Relaxed crystal structures

BaSc2F8 (C2), relaxed in PBE0:
{"group": "C2", "cell": {"a": 14.242, "b": 4.841, "c": 4.934, "beta": 100.69}, "sites": [["Ba", "2a", 0, 0, 0], ["Sc", "4c", 0.1913, 0.6297, 0.7124], ["F", "4c", 0.0859, 0.46, 0.8631], ["F", "4c", 0.0962, 0.8704, 0.4953], ["F", "4c", 0.2021, 0.3549, 0.4172], ["F", "4c", 0.2015, 0.918, 0.0267]]}

BaLu2F8 (C2/m), relaxed in PBE0:
{"group": "C2/m", "cell": {"a": 6.914, "b": 10.426, "c": 4.238, "beta": 99.16}, "sites": [["Ba", "2a", 0, 0, 0], ["Lu", "4h", 0, 0.3243, 0.5], ["F", "8j", 0.1874, 0.1415, 0.5608], ["F", "4i", 0.3941, 0, 0.2283], ["F", "4g", 0, 0.2619, 0]]}

Ba4Bi3F17 (R-3), relaxed in PBE0:
{"group": "R-3", "cell": {"a": 11.256, "c": 20.767}, "sites": [["Ba", "6c", 0, 0, 0.2351], ["Ba", "18f", 0.5296, 0.6366, 0.0818], ["Bi", "18f", 0.2458, 0.1982, 0.0849], ["F", "18f", 0.0406, 0.1703, 0.1201], ["F", "18f", 0.309, 0.1039, -0.0027], ["F", "18f", 0.2519, 0.1935, 0.2036], ["F", "18f", 0.296, 0.4094, 0.1242], ["F", "18f", 0.4672, 0.3735, 0.0489], ["F", "6c", 0, 0, 0.3618], ["F", "3a", 0, 0, 0], ["F", "3b", 0, 0, 0.5]]}

BaPb2F6 (P-3m1), relaxed in PBE0:
{"group": "P-3m1", "cell": {"a": 4.276, "c": 10.412}, "sites": [["Ba", "1a", 0, 0, 0], ["Pb", "2d", "1/3", "2/3", 0.3386], ["F", "2c", 0, 0, 0.2605], ["F", "2d", "1/3", "2/3", 0.0903], ["F", "2d", "1/3", "2/3", 0.581]]}

BaF2 (Pnma), relaxed in PBE0:
{"group": "Pnma", "cell": {"a": 6.734, "b": 4.07, "c": 7.934}, "sites": [["Ba", "4c", 0.2496, 0.25, 0.1125], ["F", "4c", 0.8589, 0.25, 0.0717], ["F", "4c", 0.4754, 0.25, 0.835]]}

BaPb2F6 (P-62m), relaxed in PBE0:
{"group": "P-62m", "cell": {"a": 6.608, "c": 3.94}, "sites": [["Ba", "1b", 0, 0, 0.5], ["Pb", "2c", "1/3", "2/3", 0], ["F", "3f", 0.2667, 0, 0], ["F", "3g", 0.5831, 0, 0.5]]}

PbF2 (Pnma), relaxed in PBE0:
{"group": "Pnma", "cell": {"a": 6.508, "b": 3.913, "c": 7.798}, "sites": [["Pb", "4c", 0.2571, 0.25, 0.0966], ["F", "4c", 0.8587, 0.25, 0.0662], ["F", "4c", 0.4795, 0.25, 0.8558]]}

BaPb2F6 (Pnma), relaxed in PBE0:
{"group": "Pnma", "cell": {"a": 6.617, "b": 11.977, "c": 7.756}, "sites": [["Ba", "4c", 0.2527, 0.25, 0.1023], ["Pb", "8d", 0.2537, 0.5849, 0.099], ["F", "4c", 0.8566, 0.25, 0.0652], ["F", "8d", 0.8625, 0.5757, 0.0725], ["F", "4c", 0.5044, 0.25, 0.8395], ["F", "8d", 0.466, 0.5893, 0.8508]]}

Tl3ScF6 (P21/c), relaxed in PBE0:
{"group": "P2_1/n", "cell": {"a": 6.214, "b": 6.917, "c": 9.276, "beta": 90.25}, "sites": [["Sc", "2a", 0, 0, 0], ["Tl", "2d", 0, 0, 0.5], ["Tl", "4e", 0.5103, 0.9592, 0.2352], ["F", "4e", 0.0758, 0.0683, 0.2067], ["F", "4e", 0.723, 0.1547, 0.0136], ["F", "4e", 0.1685, 0.232, 0.9308]]}

BaHfF6 (Cmme), relaxed in PBE0:
{"group": "Cmme", "cell": {"a": 7.632, "b": 11.371, "c": 5.552}, "sites": [["Ba", "4g", 0, 0.25, 0.4446], ["Hf", "4a", 0.25, 0, 0], ["F", "8m", 0, 0.0703, 0.1474], ["F", "16o", 0.3071, 0.1244, 0.2492]]}

Ba5Pb11F32 (Pm), relaxed in PBE0:
{"group": "Pm", "cell": {"a": 6.585, "b": 15.906, "c": 7.86, "beta": 89.8}, "sites": [["Ba", "1a", 0.253, 0, 0.105], ["Pb", "1a", 0.7558, 0, 0.4051], ["Pb", "2c", 0.7487, 0.1192, 0.88], ["Pb", "2c", 0.2446, 0.129, 0.5844], ["Pb", "2c", 0.2667, 0.2516, 0.0554], ["Ba", "2c", 0.7476, 0.2483, 0.3516], ["Ba", "2c", 0.7585, 0.3726, 0.851], ["Pb", "2c", 0.2418, 0.3749, 0.5547], ["Pb", "1b", 0.2584, 0.5, 0.0636], ["Pb", "1b", 0.7539, 0.5, 0.3672], ["F", "1a", 0.8562, 0, 0.0508], ["F", "1a", 0.3545, 0, 0.4302], ["F", "1a", 0.5078, 0, 0.8427], ["F", "1a", 0.9565, 0, 0.6449], ["F", "2c", 0.1467, 0.1246, 0.9058], ["F", "2c", 0.6287, 0.1227, 0.5519], ["F", "2c", 0.5335, 0.1331, 0.1295], ["F", "2c", 0.0241, 0.1145, 0.3401], ["F", "2c", 0.8768, 0.2451, 0.0385], ["F", "2c", 0.3428, 0.249, 0.4104], ["F", "2c", 0.4777, 0.2448, 0.8174], ["F", "2c", 0.9846, 0.2594, 0.6288], ["F", "2c", 0.1643, 0.3766, 0.9014], ["F", "2c", 0.6279, 0.3792, 0.5323], ["F", "2c", 0.5301, 0.36, 0.1314], ["F", "2c", 0.0157, 0.3794, 0.3252], ["F", "1b", 0.8876, 0.5, 0.0382], ["F", "1b", 0.3515, 0.5, 0.396], ["F", "1b", 0.4921, 0.5, 0.8345], ["F", "1b", 0.9485, 0.5, 0.6236]]}

BaPb2F6 (P3), relaxed in PBE0:
{"group": "P3", "cell": {"a": 6.648, "c": 3.934}, "sites": [["Pb", "1a", 0, 0, 0.54], ["Ba", "1b", "1/3", "2/3", 0.0113], ["Pb", "1c", "2/3", "1/3", 0.1725], ["F", "3d", 0.2619, 0.0175, 0.0429], ["F", "3d", 0.5889, -0.0074, 0.5221]]}

BaPb2F6 (P321), relaxed in PBE0:
{"group": "P321", "cell": {"a": 6.566, "c": 4.128}, "sites": [["Ba", "1b", 0, 0, 0.5], ["Pb", "2d", "1/3", "2/3", 0.134], ["F", "3e", 0.2658, 0, 0], ["F", "3f", 0.5855, 0, 0.5]]}

BaPb2F6 (P3), no spin, relaxed in PBE0:
{"group": "P3", "cell": {"a": 6.648, "c": 3.934}, "sites": [["Ba", "1a", 0, 0, 0], ["Pb", "1b", "1/3", "2/3", 0.1608], ["Pb", "1c", "2/3", "1/3", 0.5291], ["F", "3d", 0.0707, 0.7445, 0.511], ["F", "3d", 0.4223, 0.0717, 0.0319]]}

BaYb2F6 (P-62m), relaxed in PBE0:
{"group": "P-62m", "cell": {"a": 6.35, "c": 3.879}, "sites": [["Ba", "1b", 0, 0, 0.5], ["Yb", "2c", "1/3", "2/3", 0], ["F", "3f", 0.2782, 0, 0], ["F", "3g", 0.5769, 0, 0.5]]}

Ba5Pb11F32 (I4/mmm), relaxed in PBE0:
{"group": "I4/mmm", "cell": {"a": 12.057, "c": 12.054}, "sites": [["Ba", "2a", 0, 0, 0], ["Ba", "8h", 0.2513, 0.2513, 0], ["Pb", "2b", 0, 0, 0.5], ["Pb", "4c", 0, 0.5, 0], ["Pb", "16n", 0, 0.2511, 0.2512], ["F", "16m", 0.1261, 0.1261, 0.1305], ["F", "16m", 0.1223, 0.1223, 0.3731], ["F", "32o", 0.1226, 0.378, 0.1271]]}

BaPbF4 (Pmn21), no spin, relaxed in PBE0:
{"group": "Pmn2_1", "cell": {"a": 4.006, "b": 6.605, "c": 7.914}, "sites": [["Ba", "2a", 0, -0.0103, 0.12], ["Pb", "2a", 0, 0.5126, 0.4092], ["F", "2a", 0, 0.5814, 0.0594], ["F", "2a", 0, 0.1425, 0.4301], ["F", "2a", 0, 0.2017, 0.8256], ["F", "2a", 0, 0.7366, 0.6375]]}

BaPbF4 (P21/m), no spin, relaxed in PBE0:
{"group": "P2_1/m", "cell": {"a": 6.646, "b": 4.028, "c": 7.766, "beta": 89}, "sites": [["Ba", "2e", 0.2524, 0.25, 0.1113], ["Pb", "2e", 0.7506, 0.25, 0.4021], ["F", "2e", 0.8588, 0.25, 0.0844], ["F", "2e", 0.3611, 0.25, 0.4435], ["F", "2e", 0.4915, 0.25, 0.836], ["F", "2e", 0.9597, 0.25, 0.6505]]}

BaLu2F8 (C2), relaxed in PBE0:
{"group": "C2", "cell": {"a": 14.612, "b": 5.275, "c": 5.284, "beta": 110.47}, "sites": [["Ba", "2a", 0, 0, 0], ["Lu", "4c", 0.1898, 0.5072, 0.6909], ["F", "4c", 0.0867, 0.3072, 0.7969], ["F", "4c", 0.0885, 0.7159, 0.3904], ["F", "4c", 0.1952, 0.2156, 0.404], ["F", "4c", 0.1953, 0.8007, -0.0111]]}

BaLu2F8 (C2/c), relaxed in PBE0:
{"group": "C2/c", "cell": {"a": 14.13, "b": 6.932, "c": 6.951, "beta": 101.07}, "sites": [["Ba", "4e", 0, 0.8016, 0.25], ["Lu", "8f", 0.2873, 0.6725, 0.2502], ["F", "8f", 0.0649, 0.127, 0.1259], ["F", "8f", 0.1664, 0.7962, 0.0334], ["F", "8f", 0.8053, 0.8704, 0.0994], ["F", "8f", 0.3344, -0.0205, 0.2398]]}
